Relaxed point defects in NaCuZrSe3 (Cmcm)

Each is one defect in a periodic cell, named by the atoms that it adds and removes. Nearby atoms may have rearranged, and its site needn't be the most stable one. Unless it was free, the lattice is the bulk crystal's, which may come from another functional.

Se in place of one Zr atom (Cu10Na10Se31Zr9, charge -1, atomic moments summing to 0.7 μB), relaxed in r2SCAN:
60
Lattice="0 0 10.1641 -9.6059 -6.7839 0 9.6059 -6.7839 0" pbc="T T T"
Zr 1.903 -6.781 0.002
Se -3.811 -8.636 0.621
Se 0.004 -8.603 0.624
Se 3.81 -8.633 0.618
Se -1.941 -1.745 0.594
Se 1.939 -1.743 0.596
Na -1.909 -10.168 2.448
Na 0.001 -3.253 2.427
Se 0.006 -12.552 2.517
Na 1.912 -10.164 2.453
Cu -3.795 -7.191 2.529
Cu 0.001 -7.173 2.546
Cu 3.792 -7.19 2.527
Se -1.906 -5.668 2.545
Se 1.906 -5.666 2.544
Se 5.714 -5.688 2.549
Cu -7.564 -7.218 2.618
Cu 7.572 -7.214 2.611
Se -5.711 -5.686 2.553
Na -3.851 -3.306 2.564
Na 3.852 -3.307 2.566
Se -3.824 -8.592 4.469
Se 0.002 -8.596 4.464
Se 3.827 -8.59 4.465
Se -1.919 -1.828 4.529
Se 1.922 -1.832 4.532
Zr 0 -13.565 5.079
Zr -5.754 -6.786 5.079
Zr -1.909 -6.781 5.077
Zr 1.91 -6.786 5.085
Zr 5.756 -6.78 5.078
Se -1.922 -11.734 5.631
Se 1.922 -11.739 5.633
Se -3.825 -4.977 5.697
Se -0.001 -4.972 5.699
Se 3.826 -4.976 5.694
Cu 7.565 -6.35 7.544
Na -3.851 -10.261 7.597
Na 3.853 -10.262 7.601
Se -5.711 -7.879 7.612
Se -1.905 -7.903 7.618
Se 1.908 -7.899 7.617
Se 5.712 -7.882 7.608
Cu -7.568 -6.353 7.551
Cu -3.79 -6.378 7.636
Cu 0.001 -6.395 7.617
Cu 3.797 -6.376 7.633
Se -0.005 -1.015 7.644
Na 0.002 -10.315 7.734
Na -1.909 -3.403 7.711
Na 1.91 -3.399 7.716
Se -0.002 -4.965 9.538
Se -3.807 -4.935 9.544
Se 3.812 -4.932 9.541
Se -1.938 -11.824 9.564
Se 1.944 -11.823 9.567
Zr -5.676 -6.782 10.161
Zr -1.901 -6.789 10.16
Zr 5.678 -6.787 10.159
Se 0 -0.001 10.161

Na in place of one Se atom (Cu10Na11Se29Zr10, charge +1), relaxed in r2SCAN:
60
Lattice="0 0 10.1641 -9.6059 -6.7839 0 9.6059 -6.7839 0" pbc="T T T"
Na -0.015 -9.635 0.007
Zr -5.739 -6.816 0.078
Zr 5.751 -6.821 0.063
Se -3.744 -8.564 0.647
Se 3.744 -8.57 0.646
Se -1.925 -1.803 0.633
Se 1.932 -1.802 0.635
Cu -0.008 -7.294 1.949
Se 0 -12.447 2.537
Na -3.829 -3.343 2.523
Na 3.83 -3.35 2.515
Cu -7.679 -7.162 2.562
Cu -3.816 -7.185 2.594
Cu 3.811 -7.187 2.591
Cu 7.68 -7.166 2.563
Se -5.735 -5.7 2.573
Se -1.882 -5.697 2.574
Se 1.882 -5.703 2.574
Se 5.737 -5.707 2.57
Na 0.006 -3.334 2.56
Na -2.039 -10.236 2.938
Na 2.037 -10.238 2.938
Se 0 -8.506 4.208
Se -3.84 -8.592 4.538
Se 3.843 -8.596 4.535
Se -1.924 -1.812 4.485
Se 1.93 -1.811 4.483
Zr -1.918 -6.745 5.032
Zr 1.92 -6.748 5.047
Zr 0.003 -0.022 5.045
Zr -5.748 -6.8 5.14
Zr 5.748 -6.802 5.125
Se -1.942 -11.779 5.696
Se 1.94 -11.775 5.699
Se -3.828 -4.985 5.729
Se 0.001 -5 5.728
Se 3.828 -4.984 5.728
Na -0.002 -9.941 6.71
Na -3.844 -10.235 7.647
Na 3.842 -10.238 7.645
Cu 7.697 -6.376 7.65
Na -1.918 -3.433 7.615
Na 1.923 -3.433 7.615
Se 0.003 -1.087 7.631
Se -5.756 -7.857 7.665
Se -1.897 -7.915 7.725
Se 1.902 -7.917 7.719
Se 5.76 -7.862 7.661
Cu -7.695 -6.373 7.653
Cu -3.81 -6.38 7.672
Cu 0.004 -6.408 7.685
Cu 3.813 -6.384 7.668
Se 0.002 -4.872 9.519
Se -1.936 -11.767 9.587
Se 1.931 -11.758 9.588
Se -3.858 -4.924 9.586
Se 3.853 -4.926 9.58
Zr -1.926 -6.638 10.143
Zr 0.01 -0.019 10.123
Zr 1.938 -6.65 10.155

Na in place of one Se atom (Cu10Na11Se29Zr10, charge +3), loosely relaxed in r2SCAN:
60
Lattice="0 0 10.1641 -9.6059 -6.7839 0 9.6059 -6.7839 0" pbc="T T T"
Zr -5.853 -6.878 0.047
Zr 5.857 -6.874 0.048
Na 0.007 -9.835 0.239
Se -3.672 -8.541 0.589
Se 3.677 -8.538 0.587
Se -1.923 -1.881 0.614
Se 1.924 -1.881 0.616
Se 0 -12.485 2.505
Cu -7.693 -7.218 2.53
Cu -3.857 -7.22 2.546
Cu 3.857 -7.217 2.545
Cu 7.692 -7.22 2.531
Se -5.77 -5.745 2.531
Se 5.772 -5.745 2.529
Se -2.034 -5.609 2.515
Se 2.033 -5.608 2.514
Na -3.912 -3.281 2.545
Na 3.911 -3.28 2.546
Na 0 -3.345 2.568
Cu 0 -6.627 2.95
Na -2.049 -10.387 3.184
Na 2.047 -10.387 3.182
Se 0 -8.545 4.285
Se -3.845 -8.597 4.512
Se 3.847 -8.597 4.508
Se -1.921 -1.847 4.463
Se 1.926 -1.844 4.463
Zr 0.001 -0.064 5.014
Zr -5.782 -6.827 5.099
Zr 5.786 -6.831 5.099
Zr -1.971 -6.774 5.161
Zr 1.975 -6.772 5.159
Se -3.859 -4.98 5.648
Se 3.861 -4.981 5.648
Se -1.915 -11.815 5.714
Se 1.916 -11.815 5.716
Se 0 -4.987 5.658
Na -0.001 -9.991 6.861
Na -3.803 -10.172 7.444
Na 3.806 -10.171 7.442
Na -1.933 -3.425 7.477
Na 1.932 -3.424 7.477
Se -5.764 -7.888 7.634
Se 5.767 -7.885 7.632
Cu -7.709 -6.441 7.649
Cu 0.001 -6.372 7.593
Cu 3.875 -6.351 7.592
Cu 7.713 -6.438 7.646
Cu -3.876 -6.347 7.594
Se 0 -1.157 7.608
Se -1.937 -7.832 7.729
Se 1.936 -7.834 7.728
Se -1.905 -11.798 9.549
Se 4.023 -4.851 9.478
Se -4.023 -4.849 9.481
Se 1.909 -11.801 9.552
Se -0.001 -5.052 9.619
Zr -2.216 -6.433 10.126
Zr 2.214 -6.435 10.124
Zr 0.002 -0.088 10.085

Na in place of one Se atom (Cu10Na11Se29Zr10, charge +2, atomic moments summing to 0.4 μB), relaxed in r2SCAN:
60
Lattice="0 0 10.1641 -9.6059 -6.7839 0 9.6059 -6.7839 0" pbc="T T T"
Zr -5.79 -6.848 0.07
Zr 5.8 -6.85 0.064
Se -3.707 -8.552 0.623
Se 3.71 -8.552 0.62
Se -1.929 -1.837 0.632
Se 1.934 -1.835 0.633
Cu -0.004 -7.101 2.292
Se 0 -12.476 2.541
Na -3.866 -3.308 2.547
Na 3.866 -3.308 2.546
Cu -7.679 -7.189 2.558
Cu -3.83 -7.207 2.582
Cu 3.83 -7.207 2.58
Cu 7.678 -7.193 2.559
Se -5.74 -5.725 2.56
Se -1.927 -5.674 2.556
Se 1.927 -5.679 2.553
Se 5.742 -5.728 2.557
Na 0.003 -3.334 2.599
Na -2.05 -10.304 3.004
Na 2.051 -10.304 3.004
Se 0 -8.534 4.231
Se -3.831 -8.6 4.536
Se 3.836 -8.601 4.533
Se -1.923 -1.832 4.487
Se 1.928 -1.827 4.487
Zr -5.76 -6.82 5.125
Zr -1.93 -6.757 5.083
Zr 1.932 -6.758 5.089
Zr 5.764 -6.824 5.118
Zr 0.001 -0.04 5.05
Se -1.936 -11.798 5.701
Se 1.935 -11.797 5.706
Se -3.831 -4.989 5.69
Se 0 -4.998 5.702
Se 3.833 -4.992 5.688
Na -0.005 -9.963 6.72
Na -3.812 -10.219 7.577
Na 3.813 -10.223 7.581
Cu -3.816 -6.369 7.634
Cu 3.816 -6.375 7.63
Na -1.918 -3.419 7.556
Na 1.923 -3.42 7.554
Se 0.002 -1.104 7.632
Se -5.753 -7.867 7.659
Se -1.903 -7.883 7.731
Se 1.904 -7.887 7.727
Se 5.757 -7.868 7.655
Cu -7.696 -6.392 7.665
Cu 0.002 -6.391 7.665
Cu 7.699 -6.392 7.661
Se -3.912 -4.9 9.541
Se 0.001 -4.898 9.545
Se 3.912 -4.904 9.536
Se -1.927 -11.774 9.588
Se 1.926 -11.772 9.592
Na -0.012 -9.605 10.122
Zr -2.041 -6.535 10.142
Zr 2.044 -6.538 10.143
Zr 0.002 -0.033 10.126

Na in place of one Zr atom (Cu10Na11Se30Zr9, charge -3), relaxed in r2SCAN:
60
Lattice="0 0 10.1641 -9.6059 -6.7839 0 9.6059 -6.7839 0" pbc="T T T"
Zr 1.942 -6.778 0.01
Zr 5.874 -6.778 0.006
Se -3.785 -8.573 0.616
Se 0.006 -8.594 0.601
Se 3.787 -8.567 0.611
Se -2.093 -1.873 0.682
Se 2.098 -1.879 0.686
Na 0 -3.178 2.337
Na -1.88 -10.206 2.386
Na 1.888 -10.201 2.396
Cu -3.785 -7.161 2.546
Cu 0.001 -7.2 2.546
Cu 3.785 -7.16 2.543
Se -1.887 -5.665 2.549
Na -3.881 -3.299 2.486
Na 3.885 -3.296 2.493
Se 0.003 -12.466 2.634
Cu -7.63 -7.148 2.564
Cu 7.635 -7.147 2.564
Se -5.719 -5.663 2.551
Se 1.889 -5.662 2.551
Se 5.72 -5.663 2.555
Se -3.819 -8.595 4.457
Se 0 -8.6 4.472
Se 3.821 -8.594 4.455
Se -1.956 -1.817 4.458
Se 1.957 -1.816 4.459
Zr -5.782 -6.778 5.069
Zr -1.918 -6.78 5.073
Zr 1.916 -6.787 5.091
Zr 5.781 -6.787 5.086
Zr 9.605 -6.783 5.079
Se -1.957 -11.751 5.701
Se 1.955 -11.748 5.703
Se -3.819 -4.972 5.707
Se -0.001 -4.969 5.691
Se 3.822 -4.975 5.704
Se 0 -1.101 7.525
Se -5.719 -7.904 7.606
Se -1.886 -7.906 7.61
Se 1.889 -7.904 7.615
Se 5.722 -7.906 7.607
Cu -7.632 -6.417 7.597
Cu -3.781 -6.407 7.62
Cu 0.002 -6.368 7.618
Cu 3.788 -6.408 7.618
Cu 7.633 -6.421 7.596
Na -3.885 -10.271 7.67
Na 3.884 -10.269 7.674
Na 0.001 -10.391 7.832
Na -1.882 -3.362 7.775
Na 1.885 -3.359 7.774
Se -2.098 -11.69 9.474
Se 2.097 -11.696 9.48
Se 3.783 -4.996 9.546
Se -3.784 -4.999 9.551
Se -0.002 -4.973 9.563
Zr -5.871 -6.79 10.148
Zr -1.941 -6.792 10.153
Na 0.001 0 10.162

Cu in place of one Zr atom (Cu11Na10Se30Zr9, charge -3), loosely relaxed in r2SCAN:
60
Lattice="0 0 10.1641 -9.6059 -6.7839 0 9.6059 -6.7839 0" pbc="T T T"
Zr 1.968 -6.779 0.015
Zr 5.956 -6.773 0.001
Se -3.825 -8.573 0.616
Se 0.007 -8.578 0.605
Se 3.838 -8.57 0.606
Se -1.934 -1.821 0.63
Se 1.969 -1.84 0.645
Na -1.874 -10.209 2.393
Na 1.885 -10.207 2.395
Na -3.834 -3.277 2.405
Na 3.846 -3.274 2.417
Na 0.013 -3.188 2.402
Cu 0.003 -7.18 2.547
Cu 3.793 -7.169 2.548
Se -5.736 -5.673 2.545
Se -1.898 -5.658 2.549
Se 5.738 -5.672 2.547
Se 0.003 -12.513 2.584
Cu -7.624 -7.178 2.578
Cu -3.789 -7.163 2.553
Cu 7.627 -7.175 2.576
Se 1.906 -5.662 2.55
Se -3.822 -8.59 4.464
Se 0 -8.593 4.469
Se 3.827 -8.595 4.461
Se -1.946 -1.829 4.476
Se 1.954 -1.824 4.484
Zr 0.002 -13.564 5.076
Zr -5.782 -6.78 5.074
Zr -1.923 -6.776 5.071
Zr 1.924 -6.79 5.094
Zr 5.785 -6.789 5.084
Se -1.949 -11.74 5.678
Se 1.952 -11.739 5.685
Se -3.825 -4.974 5.705
Se 0.003 -4.975 5.697
Se 3.825 -4.978 5.698
Se -5.732 -7.894 7.617
Se -1.9 -7.908 7.613
Se 1.903 -7.909 7.616
Se 5.741 -7.896 7.616
Cu -7.626 -6.396 7.583
Cu -3.787 -6.399 7.619
Cu 0.002 -6.388 7.618
Cu 3.795 -6.405 7.61
Cu 7.626 -6.388 7.584
Se -0.003 -1.056 7.573
Na -3.85 -10.291 7.727
Na 0.005 -10.38 7.76
Na 3.832 -10.296 7.771
Na -1.879 -3.361 7.77
Na 1.886 -3.347 7.777
Se 1.933 -11.764 9.535
Se -1.97 -11.711 9.511
Se 3.827 -4.995 9.546
Se -3.834 -4.998 9.559
Se 0.001 -4.988 9.559
Cu 9.534 -6.786 10.134
Zr -5.948 -6.795 10.157
Zr -1.96 -6.79 10.15

Cu in place of one Zr atom (Cu11Na10Se30Zr9, charge -2, atomic moments summing to 0.8 μB), relaxed in r2SCAN:
60
Lattice="0 0 10.1641 -9.6059 -6.7839 0 9.6059 -6.7839 0" pbc="T T T"
Zr 1.96 -6.781 0.013
Zr 5.911 -6.778 0
Se -3.851 -8.588 0.608
Se 0.001 -8.575 0.608
Se 3.857 -8.588 0.604
Se -1.829 -1.735 0.602
Se 1.845 -1.75 0.612
Na -1.886 -10.195 2.456
Na 1.886 -10.194 2.456
Cu -3.797 -7.175 2.541
Cu 0.002 -7.172 2.546
Cu 3.8 -7.18 2.538
Se -5.732 -5.673 2.539
Se -1.907 -5.662 2.54
Se 1.912 -5.666 2.542
Se 5.733 -5.671 2.539
Na -3.814 -3.274 2.467
Na 3.812 -3.267 2.462
Na 0.005 -3.217 2.493
Se 0.003 -12.491 2.632
Cu -7.621 -7.167 2.589
Cu 7.624 -7.165 2.581
Se -3.824 -8.587 4.466
Se 0.001 -8.59 4.469
Se 3.829 -8.59 4.464
Se -1.953 -1.825 4.476
Se 1.958 -1.827 4.482
Zr -9.603 -6.782 5.077
Zr -5.777 -6.782 5.079
Zr -1.919 -6.78 5.072
Zr 1.922 -6.788 5.093
Zr 5.779 -6.785 5.082
Se -1.955 -11.742 5.681
Se 1.958 -11.742 5.686
Se -3.827 -4.979 5.7
Se 0.004 -4.977 5.695
Se 3.826 -4.98 5.696
Se 0.001 -1.077 7.532
Se -5.728 -7.896 7.623
Se -1.909 -7.903 7.622
Se 1.91 -7.905 7.624
Se 5.734 -7.896 7.622
Cu -7.616 -6.402 7.58
Cu -3.795 -6.388 7.626
Cu 0.002 -6.396 7.617
Cu 3.8 -6.392 7.621
Cu 7.623 -6.401 7.574
Na -3.821 -10.299 7.685
Na 0.001 -10.349 7.666
Na 3.811 -10.298 7.709
Na -1.886 -3.375 7.708
Na 1.889 -3.367 7.716
Se -1.847 -11.814 9.547
Se 1.828 -11.833 9.559
Se -3.857 -4.981 9.561
Se 0.001 -4.992 9.554
Se 3.85 -4.98 9.555
Cu 9.597 -6.787 10.135
Zr -5.91 -6.79 10.161
Zr -1.957 -6.786 10.152

Zr in place of one Se atom (Cu10Na10Se29Zr11, charge +2, atomic moments summing to 1.3 μB), loosely relaxed in r2SCAN:
60
Lattice="0 0 10.1641 -9.6059 -6.7839 0 9.6059 -6.7839 0" pbc="T T T"
Zr -1.931 -6.711 0.01
Zr 1.943 -6.72 0.013
Zr 0.009 -13.475 0.101
Zr -5.707 -6.756 0.102
Zr 5.725 -6.75 0.122
Se 3.89 -8.553 0.675
Se -3.875 -8.547 0.677
Se -1.903 -1.709 0.656
Se 1.913 -1.708 0.656
Cu -0.003 -7.711 1.795
Na 3.773 -3.35 2.545
Se -0.002 -12.415 2.639
Na -2.043 -10.165 2.612
Na 2.041 -10.164 2.61
Cu -3.831 -7.185 2.632
Cu 3.825 -7.191 2.625
Cu -7.679 -7.123 2.615
Cu 7.674 -7.125 2.615
Se -1.818 -5.793 2.552
Se 1.819 -5.797 2.55
Se -5.718 -5.663 2.62
Se 5.715 -5.666 2.622
Na -3.768 -3.347 2.563
Na -0.001 -3.275 2.563
Se -0.002 -8.593 4.135
Se -1.91 -1.805 4.529
Se 1.913 -1.804 4.526
Se -3.85 -8.637 4.553
Se 3.849 -8.638 4.55
Zr -1.91 -6.823 4.964
Zr 1.906 -6.828 4.962
Zr 0 -13.56 5.137
Zr -5.744 -6.808 5.138
Zr 5.744 -6.816 5.16
Se -1.995 -11.767 5.695
Se 1.989 -11.766 5.702
Se 0.001 -5.153 5.814
Se -3.74 -5.065 5.757
Se 3.736 -5.068 5.756
Na -0.009 -10.008 6.425
Na -3.949 -10.267 7.568
Na 3.949 -10.267 7.565
Na -1.88 -3.396 7.636
Na 1.89 -3.398 7.645
Se -5.819 -7.788 7.72
Se 5.82 -7.792 7.722
Cu 3.796 -6.456 7.706
Cu -3.796 -6.449 7.711
Cu 7.705 -6.211 7.739
Se 0.003 -0.94 7.724
Se -1.874 -8.115 7.788
Se 1.869 -8.124 7.792
Cu 0.005 -6.571 7.768
Cu -7.707 -6.202 7.754
Zr -0.007 -9.343 9.534
Se 0.005 -4.948 9.533
Se -3.837 -4.932 9.574
Se 3.841 -4.938 9.57
Se -1.867 -11.539 9.684
Se 1.87 -11.53 9.695

Zr in place of one Se atom (Cu10Na10Se29Zr11, charge +4), loosely relaxed in r2SCAN:
60
Lattice="0 0 10.1641 -9.6059 -6.7839 0 9.6059 -6.7839 0" pbc="T T T"
Zr -1.995 -6.573 0.013
Zr 2.013 -6.583 0.012
Zr 0.006 -13.493 0.135
Zr -5.683 -6.837 0.169
Zr 5.711 -6.81 0.172
Se -1.91 -1.716 0.65
Se -3.809 -8.554 0.685
Se 3.829 -8.547 0.665
Se 1.917 -1.72 0.651
Cu 0 -7.733 1.686
Se -1.786 -5.816 2.538
Se 1.786 -5.828 2.53
Se 0 -12.417 2.635
Cu -3.824 -7.192 2.632
Cu 3.82 -7.198 2.616
Cu -7.668 -7.119 2.597
Cu 7.663 -7.116 2.594
Se -5.698 -5.674 2.602
Se 5.695 -5.669 2.599
Na -3.766 -3.345 2.628
Na 0.003 -3.272 2.617
Na 3.768 -3.345 2.634
Na -2.065 -10.242 2.783
Na 2.066 -10.244 2.786
Se -0.002 -8.574 4.075
Se -1.905 -1.792 4.522
Se 1.91 -1.789 4.526
Se -3.841 -8.634 4.564
Se 3.848 -8.639 4.551
Zr -1.904 -6.823 4.959
Zr 1.906 -6.832 4.957
Zr 0 -13.559 5.152
Zr -5.74 -6.817 5.177
Zr 5.744 -6.828 5.186
Se -2.006 -11.76 5.681
Se 2.001 -11.76 5.697
Se 3.721 -5.079 5.742
Se 0.004 -5.166 5.799
Se -3.723 -5.077 5.758
Na -0.009 -10.009 6.36
Na -3.967 -10.208 7.462
Na 3.965 -10.215 7.483
Na -1.856 -3.365 7.531
Na 1.858 -3.363 7.528
Se -5.836 -7.782 7.733
Se 5.835 -7.785 7.727
Cu -3.801 -6.486 7.69
Cu 3.796 -6.493 7.667
Cu -7.712 -6.181 7.747
Cu 7.702 -6.189 7.725
Se -0.001 -0.902 7.739
Cu 0.002 -6.548 7.779
Se -1.82 -8.141 7.894
Se 1.815 -8.15 7.884
Se -3.862 -4.929 9.529
Se 0.004 -4.917 9.534
Se 3.863 -4.933 9.507
Zr -0.006 -9.52 9.559
Se -1.845 -11.488 9.66
Se 1.835 -11.471 9.683

Zr in place of one Se atom (Cu10Na10Se29Zr11, charge -2), loosely relaxed in r2SCAN:
60
Lattice="0 0 10.1641 -9.6059 -6.7839 0 9.6059 -6.7839 0" pbc="T T T"
Zr -1.825 -6.77 0.025
Zr 1.831 -6.779 0.025
Zr 0.013 -13.473 0.078
Zr -5.656 -6.713 0.07
Zr 5.676 -6.709 0.066
Se -3.879 -8.571 0.67
Se 3.895 -8.574 0.669
Se -1.904 -1.708 0.66
Se 1.916 -1.709 0.661
Cu -0.003 -7.721 1.937
Na 2.037 -10.111 2.538
Na -3.764 -3.312 2.517
Na 3.759 -3.326 2.512
Na -0.008 -3.245 2.539
Se 0.006 -12.402 2.633
Na -2.037 -10.132 2.568
Cu -3.818 -7.181 2.613
Cu 3.811 -7.193 2.614
Cu -7.687 -7.116 2.614
Cu 7.697 -7.116 2.616
Se -1.795 -5.806 2.56
Se 1.791 -5.816 2.564
Se -5.699 -5.654 2.618
Se 5.694 -5.666 2.618
Se -0.005 -8.704 4.178
Se -3.841 -8.682 4.497
Se 3.826 -8.671 4.513
Se -1.93 -1.781 4.532
Se 1.933 -1.796 4.521
Zr -1.812 -6.843 5.006
Zr 1.765 -6.846 5
Zr -9.577 -6.797 5.108
Zr -5.537 -6.79 5.139
Zr 5.554 -6.796 5.134
Se -2.005 -11.817 5.696
Se 2.009 -11.803 5.7
Se -3.701 -5.007 5.807
Se -0.004 -5.033 5.832
Se 3.699 -5.027 5.806
Na -0.01 -10.107 6.484
Na -3.91 -10.321 7.602
Na 3.921 -10.313 7.624
Se -1.847 -8.13 7.732
Se 1.837 -8.135 7.733
Se -5.778 -7.795 7.71
Se 5.782 -7.805 7.708
Cu -0.001 -6.511 7.716
Cu 3.776 -6.452 7.73
Cu -3.777 -6.433 7.728
Na -1.89 -3.403 7.684
Na 1.899 -3.412 7.685
Se 0.008 -0.964 7.713
Cu -7.708 -6.22 7.761
Cu 7.706 -6.234 7.757
Zr -0.016 -9.189 9.521
Se 0.004 -4.905 9.508
Se -3.81 -4.927 9.592
Se 3.82 -4.931 9.589
Se -1.861 -11.546 9.682
Se 1.874 -11.535 9.687

Zr in place of one Se atom (Cu10Na10Se29Zr11, charge +3, atomic moments summing to 0.6 μB), loosely relaxed in r2SCAN:
60
Lattice="0 0 10.1641 -9.6059 -6.7839 0 9.6059 -6.7839 0" pbc="T T T"
Zr 1.999 -6.682 0.041
Zr -2.007 -6.642 0.035
Zr -0.004 -13.476 0.108
Zr -5.742 -6.779 0.126
Zr 5.745 -6.764 0.133
Se -3.885 -8.536 0.68
Se 3.899 -8.549 0.677
Se -1.895 -1.711 0.658
Se 1.901 -1.711 0.657
Cu -0.037 -7.764 1.695
Se -1.813 -5.784 2.546
Se 1.814 -5.802 2.546
Se -0.001 -12.404 2.637
Na -2.074 -10.191 2.642
Cu -3.828 -7.183 2.634
Cu 3.822 -7.196 2.628
Cu -7.676 -7.112 2.608
Cu 7.671 -7.113 2.61
Se -5.71 -5.662 2.616
Se 5.706 -5.666 2.618
Na -3.765 -3.33 2.585
Na 0.006 -3.259 2.592
Na 3.765 -3.342 2.576
Na 2.075 -10.184 2.659
Se 0.002 -8.576 4.074
Se -1.907 -1.796 4.526
Se 1.914 -1.793 4.523
Se -3.838 -8.636 4.557
Se 3.85 -8.639 4.558
Zr -1.907 -6.82 4.946
Zr 1.914 -6.826 4.957
Zr 0.001 -13.551 5.14
Zr -5.743 -6.814 5.144
Zr 5.751 -6.816 5.161
Se -2 -11.761 5.696
Se 2.002 -11.767 5.706
Se 0.002 -5.179 5.834
Se -3.726 -5.075 5.759
Se 3.729 -5.071 5.757
Na 0.002 -10.01 6.347
Na -3.958 -10.255 7.536
Na 3.961 -10.253 7.523
Na -1.86 -3.391 7.615
Na 1.863 -3.393 7.622
Se -5.834 -7.791 7.725
Se 5.833 -7.79 7.726
Cu -3.812 -6.475 7.695
Cu 3.812 -6.47 7.692
Cu 7.705 -6.195 7.745
Se 0 -0.921 7.729
Se 1.853 -8.149 7.831
Cu 0.004 -6.589 7.801
Cu -7.708 -6.191 7.763
Se -1.848 -8.148 7.861
Zr 0.018 -9.401 9.507
Se -3.85 -4.932 9.541
Se 3.845 -4.942 9.547
Se 0.004 -4.969 9.563
Se -1.851 -11.515 9.686
Se 1.858 -11.504 9.699

Zr in place of one Se atom (Cu10Na10Se29Zr11, charge +1, atomic moments summing to 0.6 μB), loosely relaxed in r2SCAN:
60
Lattice="0 0 10.1641 -9.6059 -6.7839 0 9.6059 -6.7839 0" pbc="T T T"
Zr -1.975 -6.75 0.02
Zr 1.984 -6.743 0.03
Zr 0.004 -13.451 0.097
Zr -5.775 -6.725 0.084
Zr 5.785 -6.719 0.099
Se -3.922 -8.561 0.687
Se 3.927 -8.566 0.685
Se -1.886 -1.724 0.682
Se 1.894 -1.723 0.682
Cu -0.017 -7.803 1.743
Na -3.757 -3.339 2.509
Na 0 -3.276 2.517
Na 3.755 -3.347 2.508
Se -0.002 -12.388 2.647
Na -2.06 -10.134 2.553
Na 2.057 -10.126 2.557
Cu -3.839 -7.187 2.634
Cu 3.834 -7.197 2.627
Cu -7.684 -7.109 2.62
Cu 7.68 -7.113 2.623
Se -1.827 -5.807 2.555
Se 1.838 -5.8 2.558
Se -5.723 -5.651 2.628
Se 5.72 -5.656 2.631
Se -0.002 -8.581 4.133
Se -1.906 -1.795 4.531
Se 1.907 -1.792 4.528
Se -3.858 -8.638 4.558
Se 3.858 -8.642 4.555
Zr -1.918 -6.823 4.977
Zr 1.913 -6.833 4.975
Zr 0 -13.542 5.131
Zr -5.744 -6.802 5.128
Zr 5.743 -6.806 5.146
Se -1.998 -11.754 5.7
Se 1.992 -11.754 5.707
Se 0.001 -5.154 5.816
Se -3.739 -5.056 5.765
Se 3.736 -5.059 5.766
Na -0.005 -9.993 6.417
Na -3.95 -10.264 7.611
Na 3.956 -10.263 7.605
Se -5.831 -7.79 7.711
Se 5.832 -7.795 7.712
Cu -3.802 -6.457 7.706
Cu 3.807 -6.458 7.707
Cu 7.706 -6.207 7.736
Na -1.855 -3.415 7.708
Na 1.871 -3.417 7.714
Se 0.004 -0.933 7.713
Se -1.877 -8.125 7.775
Se 1.875 -8.133 7.781
Cu 0.006 -6.583 7.764
Cu -7.707 -6.196 7.753
Zr -0.001 -9.359 9.524
Se 0.004 -5.004 9.563
Se -3.833 -4.943 9.571
Se 3.84 -4.942 9.573
Se -1.883 -11.524 9.675
Se 1.892 -11.517 9.689

Zr in place of one Se atom (Cu10Na10Se29Zr11, charge -1, atomic moments summing to 2 μB), loosely relaxed in r2SCAN:
60
Lattice="0 0 10.1641 -9.6059 -6.7839 0 9.6059 -6.7839 0" pbc="T T T"
Zr -1.755 -6.811 0.006
Zr 1.761 -6.811 0.015
Zr 0 -13.458 0.079
Zr -5.581 -6.753 0.102
Zr 5.598 -6.735 0.086
Se -1.919 -1.672 0.643
Se 1.924 -1.669 0.64
Se -3.863 -8.593 0.678
Se 3.873 -8.582 0.671
Cu -0.014 -7.682 1.997
Na -3.758 -3.323 2.522
Na -0.004 -3.258 2.533
Na 3.747 -3.343 2.518
Se 0.001 -12.401 2.635
Na -2.037 -10.155 2.587
Na 2.047 -10.148 2.587
Cu -3.82 -7.202 2.625
Cu 3.812 -7.198 2.621
Cu -7.683 -7.108 2.614
Cu 7.684 -7.112 2.618
Se -1.807 -5.809 2.561
Se 1.801 -5.808 2.559
Se -5.684 -5.666 2.615
Se 5.687 -5.666 2.614
Se 0.004 -8.709 4.208
Se -3.839 -8.665 4.527
Se 3.844 -8.655 4.53
Se -1.924 -1.793 4.523
Se 1.927 -1.795 4.516
Zr -1.786 -6.837 4.995
Zr 1.783 -6.834 5.002
Zr -5.609 -6.812 5.15
Zr 5.623 -6.803 5.137
Zr 0.008 -0.01 5.12
Se -1.997 -11.801 5.69
Se 2.009 -11.804 5.684
Se -3.729 -5.048 5.776
Se -0.003 -5.023 5.791
Se 3.731 -5.044 5.773
Na 0.012 -10.115 6.532
Na -3.918 -10.3 7.621
Na 3.917 -10.293 7.643
Se -1.845 -8.114 7.705
Se 1.843 -8.106 7.704
Se -5.791 -7.798 7.718
Se 5.787 -7.799 7.713
Cu -3.776 -6.451 7.715
Cu 0.001 -6.486 7.691
Cu 3.775 -6.447 7.712
Cu -7.714 -6.212 7.749
Cu 7.707 -6.225 7.748
Na -1.902 -3.409 7.669
Na 1.901 -3.415 7.663
Se 0.003 -0.958 7.709
Se 0.002 -4.874 9.497
Zr 0 -9.165 9.585
Se -3.796 -4.938 9.57
Se 3.794 -4.93 9.566
Se -1.866 -11.531 9.671
Se 1.854 -11.516 9.671
